Relaxed structures from a DFT study of SiF4 adsorbed on Si-terminated MnP-type RhSi(011) (axes b < a < c)

They can include metastable forms and reference structures, such as a clean host or a free molecule. Learned potentials proposed many of the starting structures, and made any amorphous part.

A slab (F4Rh48Si49), relaxed in rev-vdW-DF2 with the first 48 atoms held:
101
Lattice="13.2151 0 0 -5.5688 11.9845 0 0 0 25" pbc="T T F"
Si 12.645 1.027 6
Si 5.431 1.414 6
Si 7.949 4.023 6
Si 0.735 4.41 6
Si 3.253 7.019 6
Si 9.255 7.406 6
Si -1.443 10.016 6
Si 4.559 10.403 6
Rh 10.353 0.718 6.726
Rh 1.421 2.201 6.726
Rh 5.657 3.714 6.726
Rh 9.94 5.197 6.726
Rh 0.961 6.71 6.726
Rh 5.244 8.194 6.726
Rh -3.735 9.707 6.726
Rh 0.548 11.19 6.726
Rh 3.475 0.243 6.992
Rh 7.711 1.756 6.992
Rh -1.221 3.239 6.992
Rh 3.015 4.752 6.992
Rh 7.298 6.235 6.992
Rh -1.681 7.748 6.992
Rh 2.602 9.231 6.992
Rh 6.838 10.744 6.992
Si 3.701 2.543 7.718
Si 9.702 2.93 7.718
Si -0.995 5.539 7.718
Si 5.006 5.926 7.718
Si 7.524 8.535 7.718
Si 0.31 8.922 7.718
Si 2.828 11.531 7.718
Si -4.386 11.918 7.718
Si 0.161 2.173 8.795
Si 6.162 2.559 8.795
Si 8.68 5.169 8.795
Si 1.466 5.556 8.795
Si 3.984 8.165 8.795
Si -3.23 8.552 8.795
Si -0.712 11.161 8.795
Si 5.289 11.548 8.795
Rh 6.848 0.35 9.521
Rh 11.084 1.863 9.521
Rh 2.152 3.346 9.521
Rh 6.388 4.859 9.521
Rh -2.544 6.343 9.521
Rh 1.692 7.856 9.521
Rh 5.975 9.339 9.521
Rh -3.004 10.852 9.521
Rh 4.223 1.395 9.73
Rh 8.442 2.92 9.731
Rh -0.473 4.391 9.73
Rh 3.746 5.916 9.73
Rh 8.046 7.388 9.731
Rh -0.95 8.912 9.731
Rh 3.35 10.384 9.73
Rh 7.569 11.908 9.731
Si 9.126 0.709 10.485
Si 1.929 1.085 10.484
Si 4.431 3.705 10.482
Si 10.448 4.081 10.484
Si -0.266 6.701 10.484
Si 5.752 7.077 10.485
Si 8.253 9.697 10.485
Si 1.057 10.074 10.484
Si 5.623 0.476 11.664
Si 11.713 0.806 11.664
Si 0.926 3.472 11.664
Si 7.018 3.802 11.664
Si 9.445 6.468 11.664
Si 2.322 6.799 11.664
Si 4.75 9.464 11.664
Si -2.375 9.793 11.664
Rh 3.322 0.18 12.266
Rh 7.718 1.591 12.267
Rh -1.374 3.177 12.266
Rh 3.021 4.587 12.264
Rh 7.145 6.173 12.268
Rh -1.674 7.582 12.268
Rh 2.45 9.171 12.264
Rh 6.846 10.579 12.267
Rh 0.723 1.179 12.506
Rh 5.023 2.652 12.504
Rh 9.243 4.175 12.507
Rh 0.328 5.648 12.506
Rh 4.547 7.171 12.509
Rh 8.847 8.644 12.507
Rh -0.149 10.169 12.507
Rh 4.151 11.64 12.507
Si 9.945 1.962 13.046
Si 2.72 2.356 13.043
Si 5.249 4.957 13.043
Si -1.977 5.352 13.046
Si 0.552 7.957 13.039
Si 6.543 8.348 13.046
Si -4.143 10.95 13.045
Si 1.848 11.345 13.046
F 1.027 4.541 15.704
F 2.243 6.82 15.74
F 3.565 4.647 16.162
Si 2.185 5.377 16.368
F 1.9 5.506 17.911

A slab (F4Rh48Si49), relaxed in rev-vdW-DF2 with the first 48 atoms held:
101
Lattice="13.2151 0 0 -5.5688 11.9845 0 0 0 25" pbc="T T F"
Si 12.645 1.027 6
Si 5.431 1.414 6
Si 7.949 4.023 6
Si 0.735 4.41 6
Si 3.253 7.019 6
Si 9.255 7.406 6
Si -1.443 10.016 6
Si 4.559 10.403 6
Rh 10.353 0.718 6.726
Rh 1.421 2.201 6.726
Rh 5.657 3.714 6.726
Rh 9.94 5.197 6.726
Rh 0.961 6.71 6.726
Rh 5.244 8.194 6.726
Rh -3.735 9.707 6.726
Rh 0.548 11.19 6.726
Rh 3.475 0.243 6.992
Rh 7.711 1.756 6.992
Rh -1.221 3.239 6.992
Rh 3.015 4.752 6.992
Rh 7.298 6.235 6.992
Rh -1.681 7.748 6.992
Rh 2.602 9.231 6.992
Rh 6.838 10.744 6.992
Si 3.701 2.543 7.718
Si 9.702 2.93 7.718
Si -0.995 5.539 7.718
Si 5.006 5.926 7.718
Si 7.524 8.535 7.718
Si 0.31 8.922 7.718
Si 2.828 11.531 7.718
Si -4.386 11.918 7.718
Si 0.161 2.173 8.795
Si 6.162 2.559 8.795
Si 8.68 5.169 8.795
Si 1.466 5.556 8.795
Si 3.984 8.165 8.795
Si -3.23 8.552 8.795
Si -0.712 11.161 8.795
Si 5.289 11.548 8.795
Rh 6.848 0.35 9.521
Rh 11.084 1.863 9.521
Rh 2.152 3.346 9.521
Rh 6.388 4.859 9.521
Rh -2.544 6.343 9.521
Rh 1.692 7.856 9.521
Rh 5.975 9.339 9.521
Rh -3.004 10.852 9.521
Rh 4.223 1.396 9.73
Rh 8.442 2.92 9.731
Rh -0.473 4.391 9.73
Rh 3.746 5.916 9.731
Rh 8.046 7.388 9.73
Rh -0.95 8.912 9.73
Rh 3.35 10.384 9.731
Rh 7.569 11.908 9.731
Si 9.126 0.709 10.485
Si 1.93 1.085 10.484
Si 4.43 3.705 10.485
Si 10.449 4.081 10.484
Si -0.265 6.701 10.482
Si 5.753 7.077 10.485
Si 8.253 9.697 10.484
Si 1.057 10.073 10.485
Si 5.623 0.476 11.664
Si 11.713 0.805 11.665
Si 0.927 3.472 11.664
Si 7.017 3.802 11.664
Si 9.445 6.468 11.664
Si 2.322 6.798 11.664
Si 4.75 9.464 11.664
Si -2.374 9.795 11.664
Rh 3.323 0.182 12.265
Rh 7.718 1.591 12.267
Rh -1.374 3.176 12.266
Rh 3.022 4.587 12.267
Rh 7.145 6.173 12.266
Rh -1.675 7.584 12.263
Rh 2.449 9.168 12.268
Rh 6.845 10.578 12.268
Rh 0.724 1.18 12.507
Rh 5.024 2.652 12.507
Rh 9.243 4.175 12.506
Rh 0.327 5.648 12.505
Rh 4.547 7.171 12.507
Rh 8.847 8.644 12.505
Rh -0.149 10.168 12.508
Rh 4.151 11.64 12.507
Si 9.945 1.962 13.045
Si 2.721 2.356 13.046
Si 5.249 4.958 13.046
Si -1.976 5.352 13.043
Si 0.553 7.954 13.042
Si 6.543 8.348 13.046
Si -4.144 10.953 13.039
Si 1.847 11.344 13.046
F 9.703 7.448 15.736
F -2.518 9.832 15.757
F -0.99 7.796 16.162
Si -2.431 8.39 16.387
F -2.706 8.492 17.933

A slab (F4Rh48Si49), relaxed in rev-vdW-DF2 with the first 48 atoms held:
101
Lattice="13.2151 0 0 -5.5688 11.9845 0 0 0 25" pbc="T T F"
Si 12.645 1.027 6
Si 5.431 1.414 6
Si 7.949 4.023 6
Si 0.735 4.41 6
Si 3.253 7.019 6
Si 9.255 7.406 6
Si -1.443 10.016 6
Si 4.559 10.403 6
Rh 10.353 0.718 6.726
Rh 1.421 2.201 6.726
Rh 5.657 3.714 6.726
Rh 9.94 5.197 6.726
Rh 0.961 6.71 6.726
Rh 5.244 8.194 6.726
Rh -3.735 9.707 6.726
Rh 0.548 11.19 6.726
Rh 3.475 0.243 6.992
Rh 7.711 1.756 6.992
Rh -1.221 3.239 6.992
Rh 3.015 4.752 6.992
Rh 7.298 6.235 6.992
Rh -1.681 7.748 6.992
Rh 2.602 9.231 6.992
Rh 6.838 10.744 6.992
Si 3.701 2.543 7.718
Si 9.702 2.93 7.718
Si -0.995 5.539 7.718
Si 5.006 5.926 7.718
Si 7.524 8.535 7.718
Si 0.31 8.922 7.718
Si 2.828 11.531 7.718
Si -4.386 11.918 7.718
Si 0.161 2.173 8.795
Si 6.162 2.559 8.795
Si 8.68 5.169 8.795
Si 1.466 5.556 8.795
Si 3.984 8.165 8.795
Si -3.23 8.552 8.795
Si -0.712 11.161 8.795
Si 5.289 11.548 8.795
Rh 6.848 0.35 9.521
Rh 11.084 1.863 9.521
Rh 2.152 3.346 9.521
Rh 6.388 4.859 9.521
Rh -2.544 6.343 9.521
Rh 1.692 7.856 9.521
Rh 5.975 9.339 9.521
Rh -3.004 10.852 9.521
Rh 4.223 1.396 9.73
Rh 8.442 2.92 9.731
Rh -0.473 4.391 9.73
Rh 3.746 5.916 9.731
Rh 8.046 7.388 9.73
Rh -0.95 8.912 9.73
Rh 3.35 10.384 9.731
Rh 7.569 11.908 9.731
Si 9.126 0.709 10.485
Si 1.93 1.085 10.484
Si 4.43 3.705 10.485
Si 10.449 4.081 10.484
Si -0.265 6.701 10.482
Si 5.753 7.077 10.485
Si 8.253 9.697 10.484
Si 1.057 10.073 10.485
Si 5.623 0.476 11.664
Si 11.713 0.805 11.665
Si 0.927 3.472 11.664
Si 7.017 3.802 11.664
Si 9.445 6.468 11.664
Si 2.323 6.798 11.664
Si 4.75 9.464 11.664
Si -2.374 9.795 11.664
Rh 3.323 0.182 12.264
Rh 7.718 1.591 12.267
Rh -1.374 3.176 12.266
Rh 3.023 4.587 12.267
Rh 7.145 6.173 12.266
Rh -1.675 7.584 12.263
Rh 2.449 9.169 12.268
Rh 6.845 10.579 12.268
Rh 0.724 1.181 12.507
Rh 5.024 2.652 12.507
Rh 9.243 4.176 12.506
Rh 0.327 5.648 12.504
Rh 4.547 7.171 12.507
Rh 8.847 8.645 12.507
Rh -0.149 10.168 12.508
Rh 4.151 11.64 12.507
Si 9.945 1.962 13.045
Si 2.721 2.356 13.046
Si 5.25 4.958 13.046
Si -1.976 5.352 13.043
Si 0.553 7.954 13.041
Si 6.543 8.348 13.046
Si -4.144 10.953 13.039
Si 1.847 11.344 13.046
F 9.7 7.516 15.73
F -2.415 9.854 15.727
F -0.982 7.756 16.162
Si -2.395 8.418 16.373
F -2.671 8.551 17.917

A slab (F4Rh48Si49), relaxed in rev-vdW-DF2 with the first 48 atoms held:
101
Lattice="13.2151 0 0 -5.5688 11.9845 0 0 0 25" pbc="T T F"
Si 12.645 1.027 6
Si 5.431 1.414 6
Si 7.949 4.023 6
Si 0.735 4.41 6
Si 3.253 7.019 6
Si 9.255 7.406 6
Si -1.443 10.016 6
Si 4.559 10.403 6
Rh 10.353 0.718 6.726
Rh 1.421 2.201 6.726
Rh 5.657 3.714 6.726
Rh 9.94 5.197 6.726
Rh 0.961 6.71 6.726
Rh 5.244 8.194 6.726
Rh -3.735 9.707 6.726
Rh 0.548 11.19 6.726
Rh 3.475 0.243 6.992
Rh 7.711 1.756 6.992
Rh -1.221 3.239 6.992
Rh 3.015 4.752 6.992
Rh 7.298 6.235 6.992
Rh -1.681 7.748 6.992
Rh 2.602 9.231 6.992
Rh 6.838 10.744 6.992
Si 3.701 2.543 7.718
Si 9.702 2.93 7.718
Si -0.995 5.539 7.718
Si 5.006 5.926 7.718
Si 7.524 8.535 7.718
Si 0.31 8.922 7.718
Si 2.828 11.531 7.718
Si -4.386 11.918 7.718
Si 0.161 2.173 8.795
Si 6.162 2.559 8.795
Si 8.68 5.169 8.795
Si 1.466 5.556 8.795
Si 3.984 8.165 8.795
Si -3.23 8.552 8.795
Si -0.712 11.161 8.795
Si 5.289 11.548 8.795
Rh 6.848 0.35 9.521
Rh 11.084 1.863 9.521
Rh 2.152 3.346 9.521
Rh 6.388 4.859 9.521
Rh -2.544 6.343 9.521
Rh 1.692 7.856 9.521
Rh 5.975 9.339 9.521
Rh -3.004 10.852 9.521
Rh 4.223 1.395 9.73
Rh 8.442 2.92 9.731
Rh -0.473 4.392 9.73
Rh 3.746 5.916 9.73
Rh 8.046 7.388 9.731
Rh -0.95 8.912 9.731
Rh 3.35 10.384 9.73
Rh 7.569 11.908 9.731
Si 9.126 0.709 10.485
Si 1.93 1.085 10.484
Si 4.431 3.705 10.482
Si 10.448 4.081 10.484
Si -0.267 6.701 10.483
Si 5.753 7.077 10.485
Si 8.253 9.697 10.484
Si 1.057 10.074 10.484
Si 5.623 0.476 11.664
Si 11.713 0.806 11.664
Si 0.926 3.471 11.664
Si 7.018 3.802 11.664
Si 9.446 6.468 11.664
Si 2.322 6.799 11.664
Si 4.75 9.464 11.664
Si -2.375 9.794 11.665
Rh 3.322 0.18 12.266
Rh 7.718 1.591 12.267
Rh -1.374 3.176 12.266
Rh 3.021 4.588 12.264
Rh 7.145 6.172 12.267
Rh -1.674 7.582 12.268
Rh 2.45 9.171 12.264
Rh 6.846 10.579 12.267
Rh 0.724 1.179 12.506
Rh 5.023 2.652 12.505
Rh 9.243 4.175 12.507
Rh 0.327 5.648 12.505
Rh 4.547 7.171 12.508
Rh 8.847 8.644 12.507
Rh -0.149 10.169 12.507
Rh 4.151 11.64 12.507
Si 9.946 1.962 13.046
Si 2.72 2.356 13.044
Si 5.249 4.958 13.042
Si -1.976 5.352 13.046
Si 0.552 7.957 13.038
Si 6.543 8.348 13.046
Si -4.142 10.95 13.045
Si 1.848 11.344 13.046
F 1.157 4.431 15.742
F 2.091 6.841 15.78
F 3.67 4.839 16.165
Si 2.215 5.396 16.398
F 1.941 5.48 17.946

A slab (F4Rh48Si49), relaxed in rev-vdW-DF2 with the first 48 atoms held:
101
Lattice="13.2151 0 0 -5.5688 11.9845 0 0 0 25" pbc="T T F"
Si 12.645 1.027 6
Si 5.431 1.414 6
Si 7.949 4.023 6
Si 0.735 4.41 6
Si 3.253 7.019 6
Si 9.255 7.406 6
Si -1.443 10.016 6
Si 4.559 10.403 6
Rh 10.353 0.718 6.726
Rh 1.421 2.201 6.726
Rh 5.657 3.714 6.726
Rh 9.94 5.197 6.726
Rh 0.961 6.71 6.726
Rh 5.244 8.194 6.726
Rh -3.735 9.707 6.726
Rh 0.548 11.19 6.726
Rh 3.475 0.243 6.992
Rh 7.711 1.756 6.992
Rh -1.221 3.239 6.992
Rh 3.015 4.752 6.992
Rh 7.298 6.235 6.992
Rh -1.681 7.748 6.992
Rh 2.602 9.231 6.992
Rh 6.838 10.744 6.992
Si 3.701 2.543 7.718
Si 9.702 2.93 7.718
Si -0.995 5.539 7.718
Si 5.006 5.926 7.718
Si 7.524 8.535 7.718
Si 0.31 8.922 7.718
Si 2.828 11.531 7.718
Si -4.386 11.918 7.718
Si 0.161 2.173 8.795
Si 6.162 2.559 8.795
Si 8.68 5.169 8.795
Si 1.466 5.556 8.795
Si 3.984 8.165 8.795
Si -3.23 8.552 8.795
Si -0.712 11.161 8.795
Si 5.289 11.548 8.795
Rh 6.848 0.35 9.521
Rh 11.084 1.863 9.521
Rh 2.152 3.346 9.521
Rh 6.388 4.859 9.521
Rh -2.544 6.343 9.521
Rh 1.692 7.856 9.521
Rh 5.975 9.339 9.521
Rh -3.004 10.852 9.521
Rh 4.223 1.396 9.73
Rh 8.442 2.92 9.731
Rh -0.473 4.391 9.73
Rh 3.746 5.916 9.731
Rh 8.046 7.388 9.73
Rh -0.95 8.912 9.73
Rh 3.35 10.384 9.731
Rh 7.569 11.908 9.731
Si 9.126 0.709 10.485
Si 1.93 1.085 10.484
Si 4.43 3.705 10.485
Si 10.449 4.081 10.484
Si -0.265 6.701 10.482
Si 5.753 7.077 10.485
Si 8.253 9.697 10.484
Si 1.057 10.073 10.485
Si 5.623 0.476 11.664
Si 11.713 0.805 11.665
Si 0.927 3.472 11.664
Si 7.017 3.802 11.664
Si 9.445 6.468 11.664
Si 2.323 6.798 11.664
Si 4.75 9.464 11.664
Si -2.374 9.795 11.664
Rh 3.323 0.182 12.264
Rh 7.718 1.591 12.267
Rh -1.374 3.176 12.266
Rh 3.022 4.587 12.267
Rh 7.145 6.173 12.266
Rh -1.675 7.584 12.263
Rh 2.449 9.169 12.268
Rh 6.845 10.579 12.268
Rh 0.724 1.181 12.507
Rh 5.024 2.652 12.507
Rh 9.243 4.175 12.506
Rh 0.327 5.648 12.505
Rh 4.547 7.171 12.507
Rh 8.847 8.644 12.506
Rh -0.149 10.168 12.508
Rh 4.151 11.64 12.507
Si 9.945 1.962 13.045
Si 2.721 2.356 13.046
Si 5.25 4.958 13.046
Si -1.976 5.352 13.043
Si 0.553 7.954 13.041
Si 6.543 8.348 13.047
Si -4.144 10.953 13.039
Si 1.847 11.344 13.046
F -3.444 7.479 15.744
F -2.448 9.862 15.738
F -0.921 7.828 16.161
Si -2.361 8.427 16.382
F -2.633 8.546 17.927
